Relaxed structures: P43212 ZnP2(001) on F-43m ZnSe(100)

5 cells of ZnP2(001) on 8 of ZnSe(100), with [2-10] along [001]; the film is strained by +0.2% and +0.2% in the plane and −0.2% along its normal. The learned potential PET-MAD placed the film on the substrate, for up to three pairs of terminations. DFT then relaxed up to 6 Å on each side of the interface, with the rest of the substrate held and the rest of the film rigid, and the same atoms of each slab alone.

The strained slab of P43212 ZnP2(001) alone (80 P and 40 Zn atoms), relaxed in r2SCAN+rVV10:
120
Lattice="7.9828 7.9828 0 -7.9828 7.9828 0 0 0 30.24" pbc="T T F"
P 0.234 2.758 6.858
P -1.362 7.548 6.858
P 3.427 9.145 6.858
P -2.959 12.337 6.859
P 1.831 13.934 6.859
Zn -4.08 4.958 7.283
Zn 0.71 6.555 7.283
Zn 5.5 8.152 7.282
Zn -5.677 9.748 7.283
Zn -0.887 11.344 7.283
P -0.764 1.385 8.214
P -2.36 6.175 8.214
P 2.43 7.771 8.214
P -3.958 10.964 8.215
P 0.832 12.561 8.215
P 0.697 4.438 8.257
P 5.487 6.035 8.257
P -5.69 7.631 8.257
P -0.9 9.227 8.258
P 3.89 10.824 8.257
P -1.063 4.856 9.456
P 3.726 6.453 9.456
P -7.45 8.05 9.456
P -2.66 9.646 9.456
P 2.13 11.243 9.456
Zn -2.139 2.726 9.608
Zn 2.65 4.323 9.608
Zn -3.736 7.516 9.608
Zn 1.054 9.112 9.608
Zn -0.543 13.902 9.608
Zn -0.425 5.866 11.463
Zn 4.365 7.463 11.463
Zn -6.811 9.059 11.463
Zn -2.021 10.656 11.463
Zn 2.768 12.252 11.463
P 2.226 3.21 11.62
P -4.16 6.403 11.619
P 0.63 8 11.619
P 5.42 9.597 11.619
P -0.967 12.79 11.619
P -0.739 1.295 12.842
P 0.868 4.418 12.815
P 5.658 6.014 12.815
P -2.335 6.085 12.842
P -5.518 7.611 12.815
P 2.455 7.681 12.842
P -0.729 9.207 12.815
P 4.061 10.804 12.815
P -3.932 10.874 12.842
P 0.858 12.471 12.842
P -0.403 3.067 14.034
P 4.387 4.663 14.034
P -1.999 7.856 14.034
P 2.79 9.453 14.034
P 1.194 14.243 14.034
Zn -2.53 4.148 14.198
Zn 2.26 5.744 14.198
Zn 7.05 7.341 14.198
Zn -4.127 8.938 14.198
Zn 0.663 10.534 14.198
Zn 0.606 2.446 16.045
Zn -0.991 7.236 16.045
Zn 3.799 8.832 16.045
Zn -2.587 12.026 16.045
Zn 2.202 13.622 16.045
P -3.651 4.583 16.207
P 1.139 6.18 16.207
P 5.928 7.776 16.207
P -5.248 9.373 16.207
P -0.458 10.97 16.207
P -0.839 1.149 17.396
P 0.832 4.352 17.424
P -2.435 5.939 17.396
P 5.622 5.949 17.424
P -5.554 7.545 17.424
P 2.354 7.535 17.396
P -0.765 9.142 17.424
P -4.032 10.729 17.396
P 4.025 10.738 17.424
P 0.758 12.325 17.396
P -2.185 2.424 18.617
P 2.605 4.02 18.617
P -3.782 7.213 18.617
P 1.008 8.81 18.617
P -0.589 13.6 18.617
Zn -1.106 4.552 18.78
Zn 3.684 6.149 18.78
Zn -7.492 7.745 18.78
Zn -2.702 9.342 18.78
Zn 2.087 10.938 18.78
Zn 1.997 2.998 20.622
Zn -4.389 6.191 20.622
Zn 0.4 7.787 20.622
Zn 5.19 9.384 20.622
Zn -1.196 12.577 20.622
P -0.652 5.664 20.77
P 4.138 7.261 20.77
P -7.038 8.857 20.77
P -2.248 10.454 20.77
P 2.541 12.05 20.77
P -0.891 1.108 22.011
P 0.726 4.483 21.964
P -2.487 5.898 22.011
P 5.516 6.079 21.964
P 2.302 7.494 22.011
P -5.66 7.676 21.964
P -0.87 9.272 21.964
P -4.084 10.687 22.011
P 3.92 10.869 21.964
P 0.706 12.284 22.011
Zn -0.958 3.209 22.949
Zn 3.832 4.806 22.949
Zn -2.555 7.999 22.949
Zn 2.235 9.596 22.949
Zn 0.638 14.385 22.949
P -2.993 4.266 23.358
P 1.797 5.862 23.358
P 6.587 7.459 23.358
P -4.589 9.055 23.358
P 0.2 10.652 23.358

The interface (80 P, 56 Se and 96 Zn atoms), relaxed in r2SCAN+rVV10:
232
Lattice="7.9828 7.9828 0 -7.9828 7.9828 0 0 0 51.84" pbc="T T F"
Se -0.01 1.993 6.615
Se -4.001 5.985 6.615
Se 3.981 5.985 6.615
Se -0.01 9.976 6.615
Zn -0.003 0.492 8.34
Zn 0 3.499 8.337
Zn -3.995 4.484 8.34
Zn 3.988 4.484 8.34
Zn -3.992 7.491 8.337
Zn 3.991 7.49 8.337
Zn -0.003 8.475 8.34
Zn -0.001 11.482 8.337
Se -1.997 3.993 9.658
Se 1.991 3.994 9.661
Se -5.989 7.984 9.658
Se -2.001 7.985 9.661
Se 1.994 7.984 9.658
Se 5.982 7.985 9.661
Se -1.997 11.976 9.658
Se 1.991 11.976 9.661
Zn -1.974 5.989 11.088
Zn 1.976 5.99 11.089
Zn -5.965 9.981 11.088
Zn -2.016 9.982 11.089
Zn 2.018 9.981 11.088
Zn 5.967 9.982 11.089
Zn -1.974 13.972 11.088
Zn 1.976 13.973 11.089
Se 0 1.996 12.494
Se -3.991 5.987 12.494
Se 0 5.987 12.494
Se 3.991 5.987 12.494
Se -3.991 9.979 12.494
Se 0 9.979 12.494
Se 3.991 9.979 12.494
Se 0 13.97 12.494
Zn 0 0 13.905
Zn -3.991 3.991 13.905
Zn 0 3.991 13.905
Zn 3.991 3.991 13.905
Zn -3.991 7.983 13.905
Zn 0 7.983 13.905
Zn 3.991 7.983 13.905
Zn 0 11.974 13.905
Se -1.996 3.991 15.317
Se 1.996 3.991 15.317
Se -5.987 7.983 15.317
Se -1.996 7.983 15.317
Se 1.996 7.983 15.317
Se 5.987 7.983 15.317
Se -1.996 11.974 15.317
Se 1.996 11.974 15.317
Zn -1.996 1.996 16.728
Zn 1.996 1.996 16.728
Zn -5.987 5.987 16.728
Zn -1.996 5.987 16.728
Zn 1.996 5.987 16.728
Zn 5.987 5.987 16.728
Zn -1.996 9.979 16.728
Zn 1.996 9.979 16.728
Se 0 1.996 18.139
Se -3.991 5.987 18.139
Se 0 5.987 18.139
Se 3.991 5.987 18.139
Se -3.991 9.979 18.139
Se 0 9.979 18.139
Se 3.991 9.979 18.139
Se 0 13.97 18.139
Zn 0 0 19.55
Zn -3.991 3.991 19.55
Zn 0 3.991 19.55
Zn 3.991 3.991 19.55
Zn -3.991 7.983 19.55
Zn 0 7.983 19.55
Zn 3.991 7.983 19.55
Zn 0 11.974 19.55
Se 2.001 3.974 20.9
Se 5.997 8 20.925
Se -2.016 4.062 20.96
Se -5.991 7.915 20.957
Se -1.995 7.992 20.96
Se 2.006 8.101 20.952
Se -1.958 11.875 20.977
Se 1.999 11.967 20.988
Zn 2.016 6.018 22.181
Zn -1.836 13.945 22.23
Zn -5.86 9.958 22.29
Zn 5.911 10.014 22.279
Zn -5.839 5.932 22.439
Zn -2.104 6.057 22.439
Zn -2.097 9.888 22.496
Zn 2.003 10.053 22.482
Se 4.082 5.995 23.464
Se -0.014 2.031 23.558
Se 0.08 6.078 23.63
Se 0.044 13.864 23.849
Se -4.082 9.783 23.864
Se 4.059 10.079 23.926
Se -3.995 6.174 23.955
Se 0.036 9.863 23.982
Zn -3.787 11.938 24.745
Zn -0.132 4.038 24.882
Zn 3.759 7.913 24.899
Zn -7.721 7.993 24.908
Zn -3.269 4.231 25.078
Zn -0.669 11.849 25.159
Zn 0.678 7.842 25.265
Se 2.444 6.89 26.508
Se -2.436 12.101 26.629
Se -1.55 4.48 26.664
Se 1.033 1.165 26.772
Zn -5.34 7.857 27.67
P 2.422 4.011 28.783
Zn -1.559 5.915 28.831
P 0.825 8.872 28.795
P 5.61 10.285 28.808
Zn -3.354 11.075 28.828
Zn 2.916 7.746 28.895
P -0.718 13.678 28.873
Zn -0.214 1.35 28.99
P -3.708 7.074 28.956
Zn 1.295 12.592 29.248
P -0.202 7.402 30.038
P 1.421 2.636 30.126
P 2.883 5.722 30.128
P 4.562 8.929 30.112
P -3.439 9.001 30.07
P -1.787 12.248 30.144
P -1.885 4.008 30.164
P -4.933 5.783 30.204
P 1.252 10.488 30.227
P -0.286 15.343 30.263
P 1.115 6.139 31.321
P -5.193 9.338 31.317
P -3.618 4.464 31.385
P 5.88 7.696 31.407
P -0.521 10.916 31.398
Zn 0.078 3.991 31.518
Zn 4.809 5.583 31.513
Zn -1.542 8.751 31.481
Zn 3.242 10.316 31.501
Zn -6.29 7.231 31.56
Zn -3.005 5.521 33.378
Zn 1.768 7.116 33.352
Zn 6.561 8.728 33.376
Zn -4.599 10.316 33.367
Zn 0.177 11.915 33.38
P -0.358 2.873 33.527
P 4.427 4.466 33.529
P -1.96 7.658 33.519
P 2.83 9.249 33.534
P 1.243 14.048 33.532
P -1.718 4.075 34.726
P 3.071 5.672 34.726
P -3.315 8.865 34.726
P 1.475 10.462 34.726
P -0.122 15.251 34.726
P 1.464 2.549 34.753
P -4.922 5.742 34.753
P -0.132 7.339 34.753
P 4.658 8.935 34.753
P -1.729 12.129 34.753
P 1.8 4.321 35.945
P -4.586 7.514 35.945
P 0.204 9.111 35.945
P 4.993 10.707 35.945
P -1.393 13.9 35.945
Zn -0.327 5.402 36.109
Zn 4.463 6.999 36.109
Zn -6.713 8.595 36.109
Zn -1.923 10.192 36.109
Zn 2.866 11.788 36.109
Zn -1.981 2.104 37.955
Zn 2.809 3.701 37.955
Zn -3.577 6.894 37.955
Zn 1.212 8.49 37.955
Zn -0.384 13.28 37.955
P 0.149 1.048 38.118
P -1.448 5.838 38.118
P 3.342 7.434 38.118
P -3.045 10.627 38.118
P 1.745 12.224 38.118
P 1.364 2.403 39.306
P -1.755 4.01 39.334
P -5.022 5.597 39.306
P 3.035 5.606 39.334
P -0.232 7.193 39.306
P -3.351 8.799 39.334
P 4.557 8.79 39.306
P 1.438 10.396 39.334
P -1.829 11.983 39.306
P -0.158 15.186 39.334
P 0.018 3.678 40.527
P 4.808 5.275 40.527
P -6.368 6.871 40.527
P -1.579 8.468 40.527
P 3.211 10.064 40.527
Zn -3.692 4.21 40.69
Zn 1.097 5.806 40.69
Zn 5.887 7.403 40.69
Zn -5.289 8.999 40.69
Zn -0.499 10.596 40.69
Zn -0.59 2.655 42.532
Zn 4.2 4.252 42.532
Zn -2.186 7.445 42.532
Zn 2.603 9.041 42.532
Zn 1.007 13.831 42.532
P -3.238 5.322 42.681
P 1.551 6.918 42.681
P 6.341 8.515 42.681
P -4.835 10.111 42.681
P -0.045 11.708 42.681
P 1.312 2.362 43.922
P -1.86 4.141 43.874
P -5.074 5.555 43.922
P 2.93 5.737 43.874
P -0.284 7.152 43.922
P 4.505 8.748 43.922
P -3.457 8.93 43.874
P 1.333 10.527 43.874
P -1.881 11.941 43.922
P -0.264 15.316 43.874
Zn 1.245 4.464 44.859
Zn 6.035 6.06 44.859
Zn -5.141 7.657 44.859
Zn -0.351 9.253 44.859
Zn 4.438 10.85 44.859
P -0.79 5.52 45.268
P 4 7.116 45.268
P -7.176 8.713 45.268
P -2.386 10.309 45.268
P 2.403 11.906 45.268
